Relaxed structures: amorphous Al69La20Mg11 oxide

A learned potential made each cell by melting and quenching, and DFT then relaxed it at 0 K.

A cell of the glass, with its volume free (Al28La8Mg5O59), relaxed in r2SCAN+rVV10:
100
Lattice="10.6391 0 0 0 10.6391 0 0 0 10.6391" pbc="T T T"
O 9.701 6.813 0.011
O 4.732 5.286 0.122
O 2.035 2.359 0.192
O 10.13 3.664 0.247
O 8.08 9.983 0.313
La 4.275 8.057 0.388
Al 8.299 3.134 0.538
O 6.674 7.094 0.617
O 5.531 0.909 0.714
La 0.614 8.314 0.696
O 0.034 0.077 0.751
Al 6.196 5.441 1.07
Al 0.994 3.364 1.198
O 6.632 3.702 1.262
O 1.812 4.842 1.559
O 2.579 8.141 1.951
O 8.524 2.519 2.174
Al 5.234 0.534 2.415
O 0.647 2.27 2.534
O 9.717 8.644 2.48
La 7.522 8.07 2.603
La 9.579 0.515 2.798
O 6.362 5.912 2.774
O 5.489 9.456 2.83
Al 7 3.134 3.005
O 3.637 0.935 3.063
O 10.344 4.844 3.211
Al 1.63 5.337 3.21
O 6.535 1.331 3.382
Al 2.748 7.612 3.591
O 3.488 5.991 3.656
O 5.324 3.638 3.814
Al 0.203 3.247 3.902
O 1.2 6.905 4.046
O 0.787 10.18 3.972
Al 5.211 5.683 4.072
Al 2.472 10.631 4.091
Mg 3.361 2.555 4.318
O 1.828 3.917 4.344
Al 9.124 5.401 4.342
Mg 10.555 8.387 4.272
O 7.927 4.066 4.367
O 3.241 9.047 4.476
Al 5 9.108 4.548
O 8.693 7.097 4.637
O 5.466 7.455 4.816
O 7.903 9.858 4.75
O 9.809 2.203 4.876
Al 6.816 0.618 5
O 2.377 1.129 5.404
Al 5.705 3.488 5.588
O 5.425 10.424 5.617
O 10.05 4.788 5.777
O 5.735 5.228 5.756
O 6.979 2.198 5.917
Al 8.623 3.194 5.918
Al 8.297 8.371 5.93
O 4.114 3.02 6.092
O 9.947 9.114 6.12
La 0.388 0.717 6.441
La 1.962 5.065 6.499
Al 5.573 6.794 6.63
O 6.78 8.22 6.913
O 3.776 6.623 6.999
O 7.984 4.576 7.143
O 1.408 2.837 7.236
Al 9.465 5.535 7.248
O 1.115 7.086 7.249
O 9.105 2.272 7.437
O 9.114 7.213 7.44
Al 3.148 2.551 7.468
Mg 5.684 9.807 7.543
Al 10.599 8.412 7.637
O 1.513 9.474 7.744
Al 2.683 7.862 7.755
O 3.942 9.123 7.765
Al 7.606 1.94 8.339
O 6 6.128 8.346
O 6.962 0.339 8.444
O 3.547 1.223 8.492
O 3.409 4.007 8.496
Al 6.931 4.669 8.546
O 10.45 4.895 8.54
Mg 0.02 2.92 8.647
Al 2.912 10.253 8.575
O 6.274 3.067 8.684
Mg 4.077 5.761 8.933
O 0.24 1.046 9.122
O 9.808 9.224 9.072
La 7.746 7.908 9.379
O 2.835 7.257 9.462
O 5.746 9.232 9.737
Al 9.482 0.139 9.996
O 8.348 1.748 10.021
O 8.003 4.728 9.998
Al 9.746 5.208 10.116
Al 6.609 0.046 10.235
O 2.488 10.085 10.289
La 4.33 2.945 10.408
Al 1.379 0.793 10.479

A cell of the glass, with its volume free (Al28La8Mg4O58), relaxed in r2SCAN+rVV10:
98
Lattice="10.6995 0 0 0 10.6995 0 0 0 10.6995" pbc="T T T"
O 2.078 10.453 0.032
Al 8.23 1.825 0.055
Al 0.832 5.891 0.227
O 0.833 7.759 0.226
Al 7.771 9.687 0.327
O 6.556 2.397 0.426
Al 1.209 2.682 0.455
O 0.211 4.094 0.539
O 9.704 6.173 0.64
La 5.656 7.389 0.637
Al 9.158 4.507 0.678
O 7.237 5.206 0.757
O 3.422 8.193 0.96
O 6.196 9.88 1.012
O 4.149 1.057 1.164
O 9.285 9.279 1.152
O 9.1 1.434 1.608
La 4.254 3.435 1.645
O 1.911 5.806 1.708
Al 2.543 0.503 1.792
O 1.893 2.259 1.997
Al 2.958 7.146 2.305
Al 9.761 10.518 2.336
O 8.767 3.953 2.394
O 0.862 10.607 2.366
Al 7.388 5.111 2.522
La 10.223 7.298 2.629
O 4.589 6.768 2.785
La 5.772 0.323 3.009
Al 8.586 2.299 3.136
O 7.943 6.586 3.245
O 5.961 4.528 3.288
O 3.119 10.372 3.439
O 8.23 10.512 3.354
O 4.398 2.209 3.528
O 1.897 7.904 3.567
Al 1.425 9.675 3.811
La 0.962 3.594 3.889
O 10.333 9.304 3.968
O 7.123 2.245 4.079
O 10.609 5.763 4.306
O 9.805 2.204 4.393
O 5.333 9.321 4.492
Al 6.312 3.646 4.774
La 5.913 7.156 4.792
Al 8.789 9.613 4.782
Al 3.849 2.074 5.127
O 2.538 4.941 5.055
Mg 1.547 6.59 5.055
Mg 8.902 6.176 5.214
Al 3.775 9.84 5.169
O 2.133 2.075 5.359
O 8.266 8.088 5.479
O 7.345 4.92 5.599
O 1.81 10.042 5.565
O 4.863 3.365 5.797
O 4.355 0.643 6.044
O 8.725 0.055 6.095
Al 9.209 1.737 6.056
Al 3.711 4.636 6.308
Al 1.425 0.842 6.546
O 3.582 8.679 6.532
O 4.814 5.907 6.602
O 1.029 7.359 6.721
O 0.063 1.896 6.862
O 8.21 2.754 7.019
O 9.583 5.356 7.094
Al 8.036 4.434 7.187
Al 1.841 8.845 7.217
O 6.141 7.918 7.322
Al 4.301 0.829 7.829
O 3.002 4.074 7.787
La 7.918 9.291 7.828
Al 10.584 6.645 7.852
O 0.781 10.172 7.857
O 2.544 1.142 8.01
Al 5.773 6.297 8.011
Al 4.456 8.523 8.14
La 0.692 3.557 8.332
O 9.626 7.934 8.431
O 6.937 5.012 8.485
O 5.038 10.153 8.652
O 4.925 2.092 8.838
O 2.699 8.605 8.808
O 0.718 5.748 9.136
Al 1.401 0.403 9.234
Al 3.906 3.491 9.171
O 4.818 7.109 9.239
O 7.967 0.326 9.899
O 0.427 1.71 9.903
O 8.564 3.446 10.064
Al 6.729 4.049 10.139
O 7.59 8.219 10.121
O 4.989 4.436 10.194
O 2.589 3.283 10.289
Mg 9.583 7.866 10.335
Mg 5.44 0.727 10.38
Al 2.245 8.693 10.499

A cell of the glass, with its volume free (Al28La8Mg5O59), relaxed in r2SCAN+rVV10:
100
Lattice="10.76 0 0 0 10.76 0 0 0 10.76" pbc="T T T"
O 6.898 0.929 0.089
O 0.055 4.452 0.103
Al 1.933 8.815 0.137
O 1.347 7.198 0.173
Al 8.623 1.262 0.381
La 1.22 2.185 0.666
O 9.08 10.3 0.658
La 8.09 7.803 0.773
Al 3.99 5.821 1.031
O 3.48 2.232 1.151
O 8.712 5.344 1.23
Al 10.703 9.932 1.332
O 9.197 2.464 1.55
O 4.844 4.46 1.69
O 1.803 9.329 1.833
O 10.193 8.323 1.929
La 4.582 9.071 1.946
Al 10.102 4.499 2.12
O 3.22 6.906 2.16
Mg 1.223 7.334 2.223
O 0.152 0.563 2.393
O 0.603 3.204 2.624
Al 4.017 3.1 2.683
O 5.923 7.524 2.915
O 0.265 5.828 2.954
Al 10.002 2.025 3.202
O 8.033 9.038 3.314
O 5.576 2.508 3.355
Al 9.624 8.345 3.575
O 9.273 4.134 3.788
O 3.169 4.206 3.787
O 3.208 1.606 3.868
O 3.47 8.918 4.025
O 5.633 10.475 4.063
La 3.999 6.217 4.197
O 8.83 6.865 4.186
Al 7.192 7.568 4.151
La 1.671 10.468 4.167
O 8.585 1.619 4.306
Mg 7.624 10.657 4.317
Al 10.04 5.597 4.404
O 0.338 8.561 4.428
Al 4.86 1.319 4.51
Mg 1.736 3.041 4.453
O 0.291 1.653 4.733
La 7.181 3.573 4.786
O 6.339 6.141 5.149
Al 4.623 9.517 5.179
O 7.133 8.543 5.813
O 8.988 10.354 5.758
Al 9.817 1.129 5.888
O 5.869 1.828 5.884
O 10.74 5.713 5.955
O 2.368 6.487 6.049
O 4.004 0.116 6.099
Mg 0.502 7.726 6.14
O 4.636 8.033 6.148
O 1.662 3.507 6.406
Al 6.176 7.25 6.51
Al 1.419 5.22 6.909
Al 8.435 9.196 6.91
Al 3.132 7.698 7.004
O 1.916 8.914 7.007
O 9.261 2.281 7.217
O 7.247 4.093 7.203
O 9.615 7.93 7.203
O 0.348 0.527 7.257
Al 5.178 0.994 7.321
Al 2.631 3.123 7.832
O 2.999 4.82 8.024
O 3.856 1.92 8.114
Al 7.769 2.672 8.113
O 6.466 6.898 8.13
Al 10.608 1.825 8.319
La 2.452 10.662 8.324
O 6.546 1.453 8.403
O 8.057 9.95 8.444
O 5.129 10.126 8.419
Al 6.973 5.261 8.487
O 0.609 5.955 8.503
O 3.799 7.327 8.537
Al 9.79 6.898 8.604
O 1.387 2.448 8.937
Al 4.053 5.677 9.211
O 8.613 5.67 9.154
O 5.507 4.654 9.285
Al 6.656 10.551 9.394
Mg 9.728 9.962 9.519
Al 4.882 8.383 9.588
O 9.806 1.346 9.776
O 7.965 3.299 9.793
O 9.613 8.019 9.904
Al 1.237 5.647 10.173
O 3.493 9.293 10.344
O 0.827 10.093 10.351
Al 9.015 4.532 10.479
O 2.897 5.09 10.545
O 6.274 9.086 10.49
La 5.479 2.791 10.693
O 4.861 6.856 10.671

A cell of the glass, with its volume free (Al28La8Mg4O58), relaxed in r2SCAN+rVV10:
98
Lattice="10.518 0 0 0 10.518 0 0 0 10.518" pbc="T T T"
La 6.348 3.76 0.044
O 7.647 1.264 0.105
O 0.002 6.483 0.516
O 7.445 8.826 0.49
O 9.918 9.066 0.516
La 5.558 10.504 0.537
O 2.253 3.813 0.593
O 10.408 1.668 0.671
O 1.758 9.684 0.811
Al 9.349 5.279 0.985
O 7.663 5.874 1.021
Al 0.979 7.962 1.017
O 2.541 6.709 1.174
Al 8.792 1.619 1.377
O 3.55 1.242 1.576
Al 3.336 2.987 1.708
O 4.882 3.796 1.785
O 5.547 7.207 1.759
Al 8.632 9.083 1.767
Al 2.65 10.411 2.115
Al 3.899 7.253 2.222
O 9.199 0.136 2.379
O 9.9 4.6 2.489
Al 7.054 6.701 2.489
O 7.651 2.381 2.552
O 3.624 8.988 2.714
O 0.767 7.987 2.861
O 6.106 10.181 2.903
O 8.278 7.911 2.978
O 1.493 0.478 3.307
O 2.542 3.35 3.286
La 1.25 5.729 3.425
Al 6.765 1.143 3.61
O 3.621 6.214 3.666
O 6.991 5.558 3.817
Al 10.003 0.507 3.968
La 5.069 4.181 4.109
O 5.267 1.882 4.24
Al 1.8 2.054 4.176
Al 5.028 9.387 4.163
La 8.807 3.757 4.329
Mg 1.846 9.145 4.32
Mg 9.515 8.131 4.534
O 8.248 0.754 4.551
O 0.067 2.102 4.598
O 9.702 6.194 4.923
O 3.582 10.061 5.009
O 5.224 7.868 5.106
O 0.042 9.782 5.112
Al 3.832 6.809 5.413
O 2.148 7.503 5.37
Al 4.333 1.074 5.538
O 5.93 10.309 5.551
O 2.653 1.822 5.684
O 6.997 3.621 5.692
O 8.09 8.591 5.936
Al 7.655 10.282 5.897
O 4.75 5.438 6.118
La 7.21 6.443 6.13
O 1.205 4.73 6.175
Al 10.391 5.832 6.461
O 7.815 1.092 7.027
La 0.877 0.802 7.056
O 5.032 1.664 7.103
Al 6.645 2.656 7.092
Al 1.984 7.811 7.129
O 9.092 5.032 7.336
O 3.556 7.076 7.423
O 0.365 7.207 7.398
La 5.073 9.078 7.559
O 2.317 9.483 7.571
Al 1.479 4.089 7.77
Al 4.725 5.686 7.995
O 5.523 3.957 8.082
O 0.147 2.926 8.222
O 2.668 2.984 8.338
O 6.107 6.843 8.27
Al 4.344 2.645 8.425
O 7.71 2.798 8.567
Al 9.158 3.787 8.573
Al 7.939 0.958 8.821
O 7.019 9.868 8.78
O 9.511 0.023 9.031
O 1.283 5.362 9.033
O 8.849 7.412 9.11
Al 0.08 6.879 9.196
O 1.532 0.609 9.366
Al 2.391 9.524 9.446
O 4.132 5.395 9.641
O 1.377 8.056 9.605
Al 8.549 9.074 9.55
O 4.114 9.416 9.647
O 5.005 2 9.888
Mg 1.257 2.543 9.993
Mg 6.995 7.075 10.071
O 9.077 4.123 10.258
Al 2.563 5.408 10.374
Al 0.222 0.074 10.49

A cell of the glass, with its volume free (Al28La8Mg4O58), relaxed in r2SCAN+rVV10:
98
Lattice="10.8109 0 0 0 10.8109 0 0 0 10.8109" pbc="T T T"
La 5.061 7.485 0.176
O 6.067 3.59 0.305
Al 7.802 3.789 0.328
O 7.641 7.279 0.295
O 9.051 2.49 0.376
O 0.46 7.091 0.4
O 6.481 10.123 0.488
O 1.569 4.617 0.67
O 3.036 8.474 0.916
Al 1.236 8.586 0.967
Al 4.686 4.361 1.081
O 0.902 1.95 1.599
O 8.091 4.972 1.598
Al 9.972 1.886 1.783
O 3.83 0.181 1.898
Al 1.883 3.397 1.852
Mg 0.638 5.772 1.874
O 5.037 5.887 1.92
Al 8.479 6.856 1.851
O 9.317 8.474 1.86
Al 5.594 10.668 1.858
O 3.645 3.244 1.994
O 9.324 0.306 2.215
O 5.285 8.986 2.51
Al 3.378 9.353 2.493
O 6.3 1.16 2.702
O 1.473 9.179 2.661
O 9.837 6.04 2.944
O 9.332 2.863 3.122
Al 8.851 4.547 3.087
O 1.28 4.382 3.245
Al 9.257 9.616 3.164
O 7.487 7.104 3.293
Al 5.102 5.944 3.649
Mg 7.945 1.207 3.724
Al 6.503 8.48 3.72
O 7.652 9.792 3.94
La 4.664 2.153 3.951
O 5.678 4.348 3.987
O 3.403 6.219 4.203
O 3.336 9.282 4.294
Al 2.311 4.904 4.548
Al 1.469 9.248 4.504
O 10.382 9.188 4.459
O 5.449 7.417 4.688
O 8.361 4.757 4.779
Mg 8.793 6.72 4.812
O 6.925 2.338 5.093
O 3.178 3.52 5.13
O 9.338 0.876 5.248
Al 3.665 7.747 5.203
Al 6.788 4.094 5.325
La 10.184 3.169 5.531
O 1.852 7.84 5.584
O 1.203 10.696 5.713
Al 10.284 10.345 5.793
O 1.454 5.116 6.083
O 10.099 6.79 6.27
O 7.649 7.705 6.415
O 6.164 5.219 6.523
Al 0.994 6.735 6.655
Al 2.553 3.487 6.804
O 1.024 2.566 6.92
Al 6.107 6.962 6.886
O 4.43 7.804 6.874
La 7.621 0.906 6.988
O 3.273 1.761 7.007
O 5.293 10.587 7.135
Al 1.759 0.827 7.206
Al 9.172 7.887 7.27
O 9.833 9.518 7.277
O 9.03 2.754 7.374
O 5.951 2.415 7.617
Al 4.677 1.27 7.845
Al 4.191 9.33 7.757
O 2.645 10.138 7.996
O 3.241 4.374 8.136
O 1.073 7.554 8.254
O 0.573 0.678 8.572
Mg 0.811 9.51 8.55
La 5.539 4.317 8.728
O 6.376 6.704 8.71
O 9.33 7.265 8.975
O 7.562 10.583 9.033
La 10.508 2.841 9.137
O 0.706 5.031 9.1
O 4.904 9.078 9.334
Al 0.226 6.649 9.5
O 4.707 0.951 9.587
Al 7.881 6.42 9.589
O 8.137 4.703 9.668
Al 5.928 10.477 9.677
Al 2.357 4.457 9.792
O 2.109 2.679 9.854
O 3.95 5.153 10.46
La 2.483 0.676 10.585
O 0.598 9.717 10.598
La 8.872 9.754 10.762

A cell of the glass, with its volume free (Al28La8Mg5O59), relaxed in r2SCAN+rVV10:
100
Lattice="10.6337 0 0 0 10.6337 0 0 0 10.6337" pbc="T T T"
Al 9.012 0.26 0.158
O 4.761 2.157 0.192
O 5.327 10.058 0.254
O 0.749 4.039 0.396
Al 9.403 5.503 0.357
O 10.263 1.38 0.619
La 6.626 7.974 0.591
O 4.583 6.437 0.702
La 1.948 0.565 0.811
O 7.675 0.492 1.252
Al 10.212 2.974 1.322
O 8.838 4.035 1.266
O 6.068 4.168 1.377
Al 9.877 8.325 1.424
O 10.063 6.625 1.525
La 2.714 7.768 1.662
Al 4.72 3.001 1.789
Al 1.816 4.082 1.829
O 2.929 2.736 1.939
O 0.642 9.247 1.955
Al 4.997 10.51 1.986
O 3.331 10.133 2.25
Al 5.116 5.814 2.265
O 1.97 5.655 2.507
O 6.774 6.435 2.548
O 8.571 8.703 2.516
O 5.281 1.564 2.728
Mg 7.571 4.583 2.707
O 0.538 3.2 2.796
O 6.132 9.505 2.839
Al 7.764 10.295 2.872
O 4.481 4.369 3.139
O 4.379 7.241 3.156
O 9.439 0.312 3.495
Al 0.115 9.766 3.549
Mg 8.119 7.26 3.791
O 8.635 5.351 4.236
La 0.436 5.868 4.225
Al 5.961 1.804 4.335
O 1.256 0.166 4.399
O 7.311 0.717 4.437
La 2.336 2.201 4.41
O 6.611 3.474 4.465
Al 5.454 7.656 4.482
O 10.618 8.284 4.522
Al 5.073 4.47 4.8
Al 8.981 1.161 4.987
O 7.064 8.207 5.095
O 5.615 6.025 5.224
O 4.761 1.229 5.463
O 9.274 2.83 5.515
O 1.202 3.964 5.534
Al 8.167 4.237 5.554
O 3.761 3.842 5.735
O 2.176 6.507 5.802
O 4.599 8.377 5.874
O 9.228 0.166 6.447
La 1.056 9.531 6.35
La 6.511 10.027 6.45
Al 2.596 4.883 6.6
Al 3.419 7.392 6.698
O 2.292 1.235 6.843
O 9.622 5.244 6.752
Al 0.035 3.789 6.874
O 7.074 4.364 6.933
Al 4.073 1.294 7.099
O 7.178 1.747 7.187
La 6.396 6.514 7.466
O 3.791 5.942 7.661
Al 8.798 1.362 7.769
O 2.774 8.618 7.763
O 10.32 2.353 7.915
O 1.448 4.397 7.926
O 4.865 10.616 7.945
Al 6.389 3.159 8.031
Al 9.723 6.521 8.027
O 8.355 7.676 8.019
O 4.645 2.663 8.066
O 0.264 7.858 8.12
Al 1.189 1.397 8.26
O 0.503 10.443 8.513
Mg 9.472 9.237 8.653
O 8.361 0.321 9.142
Al 1.72 8.167 9.093
O 5.642 4.864 9.178
O 5.186 7.628 9.2
Mg 4.233 9.376 9.272
O 2.329 1.845 9.484
O 10.261 5.614 9.452
Al 3.759 2.878 9.589
O 7.224 2.878 9.604
Al 1.416 5.002 9.62
Al 4.162 5.97 9.573
O 2.185 6.651 9.864
O 3.156 4.45 10.035
Mg 6.397 1.119 10.321
O 2.467 9.224 10.297
Al 6.815 4.401 10.424
O 7.761 5.917 10.447
O 9.35 9.13 10.617
